Relaxed structures from a DFT study of one Pt atom on free-standing graphene with a single C vacancy, at 2% biaxial tension

They can include metastable forms and reference structures, such as a clean host or a free molecule. Learned potentials proposed many of the starting structures, and made any amorphous part.

A slab (C71Pt), relaxed in r2SCAN+rVV10:
72
Lattice="15.0231 0 0 -7.5115 13.0104 0 0 0 14" pbc="T T F"
C 7.51 0.002 6.326
C 7.51 1.447 6.333
C 6.261 2.172 6.341
C 8.759 2.172 6.342
C 6.261 3.616 6.339
C 8.759 3.616 6.339
C 5.01 4.339 6.34
C 7.51 4.338 6.335
C 10.01 4.339 6.341
C -2.509 5.793 6.329
C -0.002 5.798 6.337
C 2.505 5.793 6.329
C 5.006 5.783 6.331
C 7.51 5.78 6.338
C 10.013 5.783 6.331
C -1.255 6.513 6.325
C 1.251 6.513 6.326
C 3.755 6.505 6.326
C 6.258 6.502 6.339
C 8.761 6.502 6.339
C 11.265 6.505 6.325
C -3.751 7.944 6.327
C 3.747 7.944 6.328
C -1.252 7.953 6.318
C 1.248 7.953 6.319
C -2.501 8.671 6.323
C -0.002 8.674 6.317
C 2.496 8.67 6.325
C -2.494 10.113 6.333
C -0.002 10.117 6.318
C 2.49 10.113 6.336
C -1.248 10.84 6.324
C 1.244 10.84 6.326
C -1.244 12.286 6.328
C 1.24 12.286 6.33
C 5.028 0.002 6.352
C 9.991 0.002 6.356
C 5.016 1.448 6.363
C 10.003 1.448 6.365
C 3.761 2.174 6.4
C 11.258 2.173 6.402
C 3.761 3.623 6.364
C 11.259 3.623 6.365
C -1.267 3.654 6.4
C 1.264 3.655 6.399
C -0.002 4.36 6.38
C 2.514 4.357 6.354
C 12.505 4.357 6.355
C 6.254 7.941 6.362
C 8.765 7.941 6.361
C 4.995 8.654 6.353
C 7.509 8.666 6.398
C 10.023 8.654 6.351
C -4.982 10.089 6.394
C 4.978 10.088 6.398
C -3.738 10.832 6.375
C 3.734 10.831 6.379
C -3.717 12.28 6.395
C 3.713 12.28 6.4
C 2.523 1.459 6.49
C 12.497 1.458 6.492
C -1.278 2.221 6.523
C 1.275 2.222 6.523
C 7.51 10.096 6.489
C -6.229 10.795 6.518
C 6.224 10.795 6.522
C -4.952 13.006 6.519
C 4.948 13.006 6.523
C -0.002 1.641 6.703
C -6.094 12.191 6.698
C 6.09 12.191 6.703
Pt -0.001 0 7.683
